Relaxed structures: Im-3m W(110) on F-43m CuCl(110)

6 cells of W(110) on 2 of CuCl(110), with [1-1-1] along [001]; the film is strained by −2.6% and −2.6% in the plane and +2.1% along its normal. The learned potential PET-MAD placed the film on the substrate, for up to three pairs of terminations. DFT then relaxed up to 6 Å on each side of the interface, with the rest of the substrate held and the rest of the film rigid, and the same atoms of each slab alone.

The interface (Cl24Cu24W36), relaxed in r2SCAN+rVV10:
84
Lattice="0 5.3291 0 -7.5365 0 0 0 0 48" pbc="T T F"
Cl -7.525 3.621 6.905
Cl -3.757 3.621 6.905
Cu -5.638 2.866 7.971
Cu -1.87 2.866 7.971
Cu -7.521 4.483 8.943
Cu -3.753 4.483 8.943
Cl -5.646 0.84 9.045
Cl -1.877 0.84 9.045
Cu -5.656 2.542 10.512
Cu -1.888 2.542 10.512
Cl -3.769 3.783 11.078
Cl -0.001 3.783 11.078
Cu -3.768 0 12.766
Cu 0 0 12.766
Cl -5.652 1.332 12.766
Cl -1.884 1.332 12.766
Cu -5.652 2.665 14.65
Cu -1.884 2.665 14.65
Cl -3.768 3.997 14.65
Cl 0 3.997 14.65
Cu -3.768 0 16.534
Cu 0 0 16.534
Cl -5.652 1.332 16.534
Cl -1.884 1.332 16.534
Cu -5.652 2.665 18.418
Cu -1.884 2.665 18.418
Cl -3.768 3.997 18.418
Cl 0 3.997 18.418
Cu -3.768 0 20.303
Cu 0 0 20.303
Cl -5.652 1.332 20.303
Cl -1.884 1.332 20.303
Cu -5.652 2.665 22.187
Cu -1.884 2.665 22.187
Cl -3.768 3.997 22.187
Cl 0 3.997 22.187
Cu -0.089 0.115 23.94
Cu -3.734 0.247 23.875
Cl -5.703 1.377 24.091
Cl -1.869 1.452 24.114
Cl -3.581 3.956 25.627
Cu -5.648 3.154 25.729
Cl -0.195 3.972 25.845
Cl -5.439 1.359 27.458
Cl -1.889 1.091 27.703
Cu -1.593 3.512 27.767
Cu -4.095 3.964 27.82
Cu -6.609 4.427 27.813
W -5.301 0.246 29.786
W -2.801 2.118 29.837
W -5.365 2.891 29.773
W -0.308 1.136 29.886
W -2.746 4.76 29.851
W -0.279 3.805 29.974
W -1.54 0.292 32.121
W -4.059 1.175 32.081
W -6.554 2.046 32.109
W -1.559 2.943 32.127
W -4.059 3.841 32.066
W -6.552 4.718 32.116
W -5.312 0.283 34.386
W -0.286 1.175 34.392
W -2.803 2.06 34.386
W -5.308 2.948 34.388
W -0.285 3.839 34.397
W -2.806 4.723 34.39
W -1.543 0.285 36.667
W -4.055 1.173 36.667
W -6.567 2.061 36.667
W -1.543 2.949 36.667
W -4.055 3.837 36.667
W -6.567 4.726 36.667
W -5.307 0.286 38.937
W -0.283 1.174 38.937
W -2.795 2.063 38.937
W -5.307 2.951 38.937
W -0.283 3.839 38.937
W -2.795 4.727 38.937
W -1.537 0.286 41.14
W -4.049 1.174 41.14
W -6.561 2.062 41.14
W -1.537 2.951 41.14
W -4.049 3.839 41.14
W -6.561 4.727 41.14

The strained slab of Im-3m W(110) alone (W36), relaxed in r2SCAN+rVV10:
36
Lattice="0 5.3291 0 -7.5365 0 0 0 0 25.6" pbc="T T F"
W -5.31 0.291 7.146
W -0.285 1.18 7.146
W -2.797 2.068 7.146
W -5.31 2.956 7.146
W -0.285 3.844 7.146
W -2.797 4.732 7.146
W -1.542 0.291 9.371
W -4.054 1.179 9.371
W -6.567 2.067 9.371
W -1.542 2.955 9.371
W -4.054 3.844 9.371
W -6.567 4.732 9.371
W -5.311 0.291 11.663
W -0.287 1.179 11.663
W -2.799 2.067 11.663
W -5.311 2.955 11.663
W -0.287 3.843 11.663
W -2.799 4.732 11.663
W -1.543 0.291 13.941
W -4.055 1.179 13.941
W -6.567 2.067 13.941
W -1.543 2.955 13.941
W -4.055 3.843 13.941
W -6.567 4.732 13.941
W -5.307 0.292 16.211
W -0.283 1.18 16.211
W -2.795 2.068 16.211
W -5.307 2.957 16.211
W -0.283 3.845 16.211
W -2.795 4.733 16.211
W -1.537 0.292 18.414
W -4.049 1.18 18.414
W -6.561 2.068 18.414
W -1.537 2.956 18.414
W -4.049 3.845 18.414
W -6.561 4.733 18.414
